Relaxed crystal structures

FeCl3 (R-3), relaxed in PBE:
{"group": "R-3", "cell": {"a": 6.213, "c": 19.892}, "sites": [["Fe", "6c", 0, 0, 0.1667], ["Cl", "18f", 0, 0.3686, 0.4316]]}

FeZrCl6 (P-31c), relaxed in PBE:
{"group": "P-31c", "cell": {"a": 6.386, "c": 13.592}, "sites": [["Fe", "2a", 0, 0, 0.25], ["Zr", "2c", "1/3", "2/3", 0.25], ["Cl", "12i", 0.3026, 0.3329, 0.1451]]}

Cs2NaFeCl6 (Fm-3m), relaxed in PBE:
{"group": "Fm-3m", "cell": {"a": 10.527}, "sites": [["Fe", "4a", 0, 0, 0], ["Na", "4b", 0.5, 0.5, 0.5], ["Cs", "8c", 0.25, 0.25, 0.25], ["Cl", "24e", 0.23, 0, 0]]}

Na2Fe3Cl8 (R3m), relaxed in PBE:
{"group": "R3m", "cell": {"a": 7.178, "c": 19.936}, "sites": [["Fe", "9b", 0.4869, 0.5131, 0], ["Na", "3a", 0, 0, 0.1564], ["Na", "3a", 0, 0, 0.8342], ["Cl", "3a", 0, 0, 0.4095], ["Cl", "3a", 0, 0, 0.6026], ["Cl", "9b", 0.8271, 0.1729, 0.0682], ["Cl", "9b", 0.1736, 0.8264, 0.9276]]}

FeCl2 (C2221), relaxed in PBE:
{"group": "C222_1", "cell": {"a": 9.992, "b": 10.103, "c": 10.124}, "sites": [["Fe", "8c", 0.1048, 0.1291, 0.3558], ["Fe", "8c", 0.1308, 0.3662, 0.1247], ["Cl", "8c", 0.116, 0.3673, 0.3682], ["Cl", "8c", 0.1248, 0.1149, 0.6188], ["Cl", "8c", 0.1337, 0.1233, 0.1216], ["Cl", "8c", 0.1373, 0.3824, 0.8841]]}

FeCl2 (R-3), relaxed in PBE:
{"group": "R-3", "cell": {"a": 9.269, "c": 8.364}, "sites": [["Fe", "9e", 0.5, 0, 0], ["Cl", "18f", 0.1208, 0.2663, 0.6449]]}

CsFeCl4 (I41/a), relaxed in PBE:
{"group": "I4_1/a", "origin": 2, "cell": {"a": 7.066, "c": 17.759}, "sites": [["Fe", "4a", 0, 0.25, 0.125], ["Cs", "4b", 0, 0.25, 0.625], ["Cl", "16f", 0.0934, 0.01, 0.1957]]}

NiFeCl4 (Imma), relaxed in PBE:
{"group": "Imma", "cell": {"a": 7.12, "b": 7.102, "c": 10.192}, "sites": [["Fe", "4a", 0, 0, 0], ["Ni", "4c", 0.25, 0.25, 0.25], ["Cl", "8h", 0, 0.0188, 0.2417], ["Cl", "8i", 0.2398, 0.25, 0.0111]]}
